Relaxed structures: Fm-3m Li2Te(111) on P41212 TeO2(110)

6 cells of Li2Te(111) on 2 of TeO2(110), with [1-21] along [001]; the film is strained by −1.8% and −4.3% in the plane and +1.5% along its normal. The learned potential PET-MAD placed the film on the substrate, for up to three pairs of terminations. DFT then relaxed up to 6 Å on each side of the interface, with the rest of the substrate held and the rest of the film rigid, and the same atoms of each slab alone.

The interface (60 Li, 96 O and 78 Te atoms), relaxed in r2SCAN+rVV10:
234
Lattice="0 7.6001 0 -13.5083 0 0 0 0 53.76" pbc="T T F"
O -8.369 2.938 6.969
O -1.615 2.938 6.969
Te -9.871 2.231 7.666
Te -3.117 2.231 7.666
Te -7.262 7.58 7.775
Te -0.508 7.58 7.775
O -9.163 0.399 7.972
O -2.409 0.399 7.972
O -7.305 6.059 8.842
O -0.55 6.059 8.842
O -13.187 1.213 8.892
O -6.433 1.213 8.892
O -9.71 2.478 9.574
O -2.956 2.478 9.574
O -10.588 5.314 9.678
O -3.834 5.314 9.678
O -12.237 3.252 10.447
O -5.483 3.252 10.447
O -8.152 4.215 10.7
O -1.398 4.215 10.7
Te -10.238 3.938 10.825
Te -3.483 3.938 10.825
Te -6.966 5.653 10.923
Te -0.212 5.653 10.923
Te -13.419 1.886 10.965
Te -6.665 1.886 10.965
Te -10.203 7.555 11.095
Te -3.449 7.555 11.095
O -8.158 7.076 11.324
O -1.403 7.076 11.324
O -12.25 0.441 11.396
O -5.496 0.441 11.396
O -9.763 1.356 12.315
O -3.009 1.356 12.315
O -10.59 6.146 12.313
O -3.836 6.146 12.313
O -13.097 2.395 12.98
O -6.343 2.395 12.98
O -7.132 5.246 13.023
O -0.378 5.246 13.023
O -8.795 3.311 13.936
O -2.041 3.311 13.936
O -11.467 4.289 13.936
O -4.713 4.289 13.936
Te -6.754 3.8 14.19
Te 0 3.8 14.19
Te -9.977 1.9 14.344
Te -3.223 1.9 14.344
Te -10.286 5.7 14.344
Te -3.531 5.7 14.344
Te -6.754 0 14.498
Te 0 0 14.498
O -8.795 0.489 14.751
O -2.041 0.489 14.751
O -11.467 7.111 14.751
O -4.713 7.111 14.751
O -13.101 1.411 15.68
O -6.347 1.411 15.68
O -7.161 6.189 15.68
O -0.407 6.189 15.68
O -9.724 2.389 16.385
O -2.97 2.389 16.385
O -10.539 5.211 16.385
O -3.784 5.211 16.385
O -12.172 3.311 17.314
O -5.418 3.311 17.314
O -8.09 4.289 17.314
O -1.336 4.289 17.314
Te -10.131 3.8 17.567
Te -3.377 3.8 17.567
Te -13.354 1.9 17.721
Te -6.6 1.9 17.721
Te -6.909 5.7 17.721
Te -0.154 5.7 17.721
Te -10.131 0 17.875
Te -3.377 0 17.875
O -12.172 0.489 18.128
O -5.418 0.489 18.128
O -8.09 7.111 18.128
O -1.336 7.111 18.128
O -9.724 1.411 19.057
O -2.97 1.411 19.057
O -10.539 6.189 19.057
O -3.784 6.189 19.057
O -13.101 2.389 19.762
O -6.347 2.389 19.762
O -7.161 5.211 19.762
O -0.407 5.211 19.762
O -8.795 3.311 20.691
O -2.041 3.311 20.691
O -11.467 4.289 20.691
O -4.713 4.289 20.691
Te -6.754 3.8 20.944
Te 0 3.8 20.944
Te -9.977 1.9 21.098
Te -3.223 1.9 21.098
Te -10.286 5.7 21.098
Te -3.531 5.7 21.098
Te -6.754 0 21.252
Te 0 0 21.252
O -8.795 0.489 21.505
O -2.041 0.489 21.505
O -11.467 7.111 21.505
O -4.713 7.111 21.505
O -13.165 1.46 22.411
O -7.14 6.147 22.409
O -6.39 1.404 22.451
O -0.403 6.216 22.479
O -2.848 2.396 23.107
O -3.692 5.177 23.124
O -9.614 2.363 23.209
O -10.424 5.271 23.154
O -12.057 3.363 23.741
O -5.347 3.27 23.914
O -8.056 4.289 24.098
Te -3.349 3.746 24.326
Te -10.111 3.818 24.321
O -1.25 4.293 24.253
Te -10.084 0.048 24.447
Te -6.888 5.738 24.449
Te -6.545 1.924 24.486
Te -13.203 2.029 24.467
Te -0.119 5.777 24.551
Te -3.321 0.132 24.681
O -12.075 0.542 24.691
O -8.074 7.155 24.737
O -5.418 0.484 24.878
O -1.312 7.138 25.019
O -10.588 6.166 25.618
O -2.955 1.566 25.731
O -3.818 6.192 25.864
O -9.806 0.937 26.109
O -12.377 2.789 26.274
O -6.148 2.717 26.442
O -7.342 5.347 26.517
O -0.152 5.277 26.67
Te -10.33 6.947 27.423
Te -12.676 4.03 27.659
Te -6.776 3.98 27.651
O -11.953 0.013 27.813
O -10.932 4.826 27.809
Te -3.464 5.947 27.774
O -5.07 4.784 28.165
O -4.038 7.594 28.194
Li -12.433 0.532 29.525
Li -3.444 0.863 29.702
Li -10.195 4.498 29.655
Li -7.751 0.725 29.986
Li -5.363 4.633 30.148
Li -1.05 4.504 30.498
Te -10.078 1.931 30.606
Te -7.819 5.76 30.697
Te -1.077 1.927 30.756
Te -5.612 2.06 30.851
Te -12.314 5.737 30.965
Te -3.232 5.838 31.063
Li -12.279 3.106 31.794
Li -7.906 3.238 31.783
Li -10.071 7.028 31.781
Li -5.577 7.097 31.842
Li -3.308 3.153 31.879
Li -0.967 7.11 31.92
Li -10.061 1.959 33.574
Li -1.054 1.979 33.624
Li -7.819 5.764 33.604
Li -5.593 2.005 33.66
Li -12.312 5.741 33.709
Li -3.3 5.769 33.81
Te -12.307 3.19 34.639
Te -7.836 3.224 34.627
Te -10.052 7.023 34.621
Te -5.579 7.026 34.642
Te -3.311 3.2 34.668
Te -1.05 7.03 34.692
Li -12.317 0.661 35.627
Li -7.814 0.661 35.627
Li -3.311 0.661 35.627
Li -10.065 4.461 35.627
Li -5.563 4.461 35.627
Li -1.06 4.461 35.627
Li -12.317 3.224 37.469
Li -7.814 3.224 37.469
Li -3.311 3.224 37.469
Li -10.066 7.024 37.469
Li -5.563 7.024 37.469
Li -1.06 7.024 37.469
Te -12.317 0.676 38.448
Te -7.814 0.676 38.448
Te -3.312 0.676 38.448
Te -10.066 4.476 38.448
Te -5.563 4.476 38.448
Te -1.06 4.476 38.448
Li -10.065 1.927 39.427
Li -5.563 1.927 39.427
Li -1.06 1.927 39.427
Li -12.317 5.728 39.427
Li -7.814 5.728 39.427
Li -3.311 5.728 39.427
Li -12.317 0.691 41.268
Li -7.814 0.691 41.268
Li -3.311 0.691 41.268
Li -10.066 4.491 41.268
Li -5.563 4.491 41.268
Li -1.06 4.491 41.268
Te -10.066 1.943 42.247
Te -5.563 1.943 42.247
Te -1.06 1.943 42.247
Te -12.317 5.743 42.247
Te -7.814 5.743 42.247
Te -3.312 5.743 42.247
Li -12.317 3.19 43.224
Li -7.814 3.19 43.224
Li -3.311 3.19 43.224
Li -10.065 6.99 43.224
Li -5.563 6.99 43.224
Li -1.06 6.99 43.224
Li -10.058 1.939 45.031
Li -5.555 1.939 45.031
Li -1.052 1.939 45.031
Li -12.309 5.739 45.031
Li -7.807 5.739 45.031
Li -3.304 5.739 45.031
Te -12.311 3.194 46.042
Te -7.809 3.194 46.042
Te -3.306 3.194 46.042
Te -10.06 6.994 46.042
Te -5.557 6.994 46.042
Te -1.054 6.994 46.042
Li -12.309 0.641 46.792
Li -7.806 0.641 46.792
Li -3.304 0.641 46.792
Li -10.058 4.441 46.792
Li -5.555 4.441 46.792
Li -1.052 4.441 46.792

The strained slab of Fm-3m Li2Te(111) alone (60 Li and 30 Te atoms), relaxed in r2SCAN+rVV10:
90
Lattice="0 7.6001 0 -13.5083 0 0 0 0 30.24" pbc="T T F"
Li -12.3 0.713 6.791
Li -7.797 0.713 6.791
Li -3.295 0.713 6.791
Li -10.049 4.513 6.791
Li -5.546 4.513 6.791
Li -1.043 4.513 6.791
Te -10.051 1.959 7.54
Te -5.548 1.959 7.54
Te -1.045 1.959 7.54
Te -12.302 5.76 7.54
Te -7.8 5.76 7.54
Te -3.297 5.76 7.54
Li -12.302 3.212 8.552
Li -7.8 3.212 8.552
Li -3.297 3.212 8.552
Li -10.051 7.013 8.552
Li -5.548 7.013 8.552
Li -1.046 7.013 8.552
Li -10.054 1.965 10.354
Li -5.551 1.965 10.354
Li -1.049 1.965 10.354
Li -12.306 5.765 10.354
Li -7.803 5.765 10.354
Li -3.3 5.765 10.354
Te -12.308 3.213 11.339
Te -7.805 3.213 11.339
Te -3.302 3.213 11.339
Te -10.056 7.013 11.339
Te -5.554 7.013 11.339
Te -1.051 7.013 11.339
Li -12.308 0.66 12.285
Li -7.806 0.66 12.285
Li -3.303 0.66 12.285
Li -10.057 4.46 12.285
Li -5.554 4.46 12.285
Li -1.051 4.46 12.285
Li -12.308 3.223 14.127
Li -7.806 3.223 14.127
Li -3.303 3.223 14.127
Li -10.057 7.023 14.127
Li -5.554 7.023 14.127
Li -1.052 7.023 14.127
Te -12.309 0.675 15.105
Te -7.806 0.675 15.105
Te -3.303 0.675 15.105
Te -10.057 4.475 15.105
Te -5.554 4.475 15.105
Te -1.052 4.475 15.105
Li -10.057 1.926 16.085
Li -5.554 1.926 16.085
Li -1.051 1.926 16.085
Li -12.308 5.726 16.085
Li -7.806 5.726 16.085
Li -3.303 5.726 16.085
Li -12.308 0.69 17.926
Li -7.806 0.69 17.926
Li -3.303 0.69 17.926
Li -10.057 4.49 17.926
Li -5.554 4.49 17.926
Li -1.052 4.49 17.926
Te -10.057 1.942 18.905
Te -5.554 1.942 18.905
Te -1.052 1.942 18.905
Te -12.309 5.742 18.905
Te -7.806 5.742 18.905
Te -3.303 5.742 18.905
Li -12.308 3.189 19.881
Li -7.805 3.189 19.881
Li -3.303 3.189 19.881
Li -10.057 6.989 19.881
Li -5.554 6.989 19.881
Li -1.051 6.989 19.881
Li -10.05 1.938 21.689
Li -5.547 1.938 21.689
Li -1.044 1.938 21.689
Li -12.301 5.738 21.689
Li -7.798 5.738 21.689
Li -3.295 5.738 21.689
Te -12.303 3.193 22.7
Te -7.8 3.193 22.7
Te -3.297 3.193 22.7
Te -10.051 6.993 22.7
Te -5.549 6.993 22.7
Te -1.046 6.993 22.7
Li -12.301 0.639 23.449
Li -7.798 0.639 23.449
Li -3.295 0.639 23.449
Li -10.049 4.439 23.449
Li -5.546 4.439 23.449
Li -1.044 4.439 23.449

The interface (60 Li, 96 O and 78 Te atoms), relaxed in r2SCAN+rVV10:
234
Lattice="0 7.6001 0 -13.5083 0 0 0 0 53.76" pbc="T T F"
O -8.707 0.999 7.106
O -1.953 0.999 7.106
Te -13.436 0.448 7.569
Te -6.682 0.448 7.569
Te -10.224 1.982 7.574
Te -3.47 1.982 7.574
O -11.292 0.449 7.838
O -4.538 0.449 7.838
O -13.38 1.951 8.682
O -6.626 1.951 8.682
O -7.098 6.646 8.707
O -0.343 6.646 8.707
O -9.777 2.397 9.385
O -3.023 2.397 9.385
O -10.597 5.323 9.447
O -3.843 5.323 9.447
O -8.072 4.394 10.193
O -1.318 4.394 10.193
O -12.178 3.455 10.535
O -5.424 3.455 10.535
Te -10.144 4.003 10.611
Te -3.39 4.003 10.611
Te -6.894 5.776 10.703
Te -0.14 5.776 10.703
Te -13.394 2.041 10.809
Te -6.64 2.041 10.809
Te -10.146 7.571 10.899
Te -3.392 7.571 10.899
O -12.237 0.549 10.977
O -5.483 0.549 10.977
O -8.149 7.1 11.26
O -1.395 7.1 11.26
O -9.803 1.386 12.124
O -3.049 1.386 12.124
O -10.64 6.176 12.108
O -3.886 6.176 12.108
O -7.152 5.154 12.743
O -0.398 5.154 12.743
O -13.082 2.323 12.883
O -6.328 2.323 12.883
O -8.795 3.311 13.749
O -2.041 3.311 13.749
O -11.467 4.289 13.749
O -4.713 4.289 13.749
Te -6.754 3.8 14.002
Te 0 3.8 14.002
Te -9.977 1.9 14.157
Te -3.223 1.9 14.157
Te -10.286 5.7 14.157
Te -3.531 5.7 14.157
Te -6.754 0 14.311
Te 0 0 14.311
O -8.795 0.489 14.564
O -2.041 0.489 14.564
O -11.467 7.111 14.564
O -4.713 7.111 14.564
O -13.101 1.411 15.492
O -6.347 1.411 15.492
O -7.161 6.189 15.492
O -0.407 6.189 15.492
O -9.724 2.389 16.198
O -2.97 2.389 16.198
O -10.539 5.211 16.198
O -3.784 5.211 16.198
O -12.172 3.311 17.127
O -5.418 3.311 17.127
O -8.09 4.289 17.127
O -1.336 4.289 17.127
Te -10.131 3.8 17.379
Te -3.377 3.8 17.379
Te -13.354 1.9 17.534
Te -6.6 1.9 17.534
Te -6.909 5.7 17.534
Te -0.154 5.7 17.534
Te -10.131 0 17.688
Te -3.377 0 17.688
O -12.172 0.489 17.941
O -5.418 0.489 17.941
O -8.09 7.111 17.941
O -1.336 7.111 17.941
O -9.724 1.411 18.87
O -2.97 1.411 18.87
O -10.539 6.189 18.87
O -3.784 6.189 18.87
O -13.101 2.389 19.575
O -6.347 2.389 19.575
O -7.161 5.211 19.575
O -0.407 5.211 19.575
O -8.795 3.311 20.503
O -2.041 3.311 20.503
O -11.467 4.289 20.503
O -4.713 4.289 20.503
Te -6.754 3.8 20.756
Te 0 3.8 20.756
Te -9.977 1.9 20.911
Te -3.223 1.9 20.911
Te -10.286 5.7 20.911
Te -3.531 5.7 20.911
Te -6.754 0 21.065
Te 0 0 21.065
O -8.795 0.489 21.318
O -2.041 0.489 21.318
O -11.467 7.111 21.318
O -4.713 7.111 21.318
O -7.172 6.116 22.149
O -0.362 6.13 22.241
O -13.094 1.376 22.273
O -6.409 1.34 22.366
O -2.855 2.375 22.945
O -10.521 5.207 22.942
O -3.713 5.198 22.93
O -9.655 2.443 22.952
O -5.336 3.259 23.605
O -12.158 3.305 23.902
O -1.319 4.337 24.017
Te -3.413 3.761 24.122
O -8.052 4.381 24.056
Te -10.144 3.815 24.177
Te -0.184 5.808 24.243
Te -6.924 5.878 24.248
Te -13.422 1.955 24.333
Te -6.554 1.987 24.306
Te -10.143 0.266 24.39
O -8.101 7.34 24.399
Te -3.378 0.148 24.476
O -1.357 7.243 24.49
O -12.252 0.573 24.847
O -5.447 0.599 24.889
O -9.744 1.586 25.577
O -3.667 6.103 25.636
O -10.427 6.338 25.603
O -2.938 1.41 25.688
O -5.843 3.246 26.221
O -13.463 2.658 26.342
O -7.126 5.794 26.319
O -0.663 5.62 26.516
O -11.72 4.589 27.19
Te -6.505 4.454 27.439
O -2.576 4.043 27.458
Te -0.121 4.082 27.505
Te -3.031 5.851 27.455
Te -10.999 6.376 27.451
O -4.898 5.476 28.042
O -9.398 5.92 28.147
Li -2.918 2.968 29.081
Li -5.071 6.508 29.771
Li -11.544 2.85 29.897
Li -9.204 6.516 29.872
Li -7.225 2.813 30.175
Li -0.417 6.709 30.225
Te -4.923 1.572 30.541
Te -0.434 1.684 30.539
Te -9.421 1.524 30.762
Te -11.703 5.407 30.792
Te -2.657 5.41 30.765
Te -7.123 5.326 31.014
Li -2.699 0.457 31.638
Li -11.685 0.394 31.733
Li -7.131 0.318 31.771
Li -9.439 4.1 31.811
Li -4.839 4.051 31.767
Li -0.444 4.099 31.751
Li -4.918 1.571 33.493
Li -0.424 1.591 33.482
Li -9.42 1.566 33.566
Li -11.691 5.399 33.605
Li -2.666 5.409 33.594
Li -7.154 5.377 33.706
Te -11.69 0.349 34.547
Te -2.665 0.355 34.511
Te -0.423 4.128 34.55
Te -7.159 0.353 34.574
Te -9.439 4.129 34.587
Te -4.894 4.114 34.573
Li -11.673 2.891 35.535
Li -7.17 2.891 35.535
Li -2.667 2.891 35.535
Li -9.422 6.691 35.535
Li -4.919 6.691 35.535
Li -0.416 6.691 35.535
Li -11.673 0.328 37.376
Li -7.17 0.328 37.376
Li -2.668 0.328 37.376
Li -9.422 4.128 37.376
Li -4.919 4.128 37.376
Li -0.416 4.128 37.376
Te -11.673 2.876 38.355
Te -7.171 2.876 38.355
Te -2.668 2.876 38.355
Te -9.422 6.676 38.355
Te -4.919 6.676 38.355
Te -0.416 6.676 38.355
Li -9.422 1.625 39.334
Li -4.919 1.625 39.334
Li -0.416 1.625 39.334
Li -11.673 5.425 39.334
Li -7.17 5.425 39.334
Li -2.667 5.425 39.334
Li -11.673 2.861 41.176
Li -7.17 2.861 41.176
Li -2.668 2.861 41.176
Li -9.422 6.661 41.176
Li -4.919 6.661 41.176
Li -0.416 6.661 41.176
Te -9.422 1.609 42.154
Te -4.919 1.609 42.154
Te -0.416 1.609 42.154
Te -11.673 5.409 42.154
Te -7.171 5.409 42.154
Te -2.668 5.409 42.154
Li -11.673 0.362 43.131
Li -7.17 0.362 43.131
Li -2.667 0.362 43.131
Li -9.422 4.162 43.131
Li -4.919 4.162 43.131
Li -0.416 4.162 43.131
Li -9.414 1.613 44.939
Li -4.912 1.613 44.939
Li -0.409 1.613 44.939
Li -11.666 5.413 44.939
Li -7.163 5.413 44.939
Li -2.66 5.413 44.939
Te -11.668 0.358 45.95
Te -7.165 0.358 45.95
Te -2.662 0.358 45.95
Te -9.416 4.158 45.95
Te -4.913 4.158 45.95
Te -0.411 4.158 45.95
Li -11.665 2.911 46.699
Li -7.163 2.911 46.699
Li -2.66 2.911 46.699
Li -9.414 6.712 46.699
Li -4.911 6.712 46.699
Li -0.408 6.712 46.699
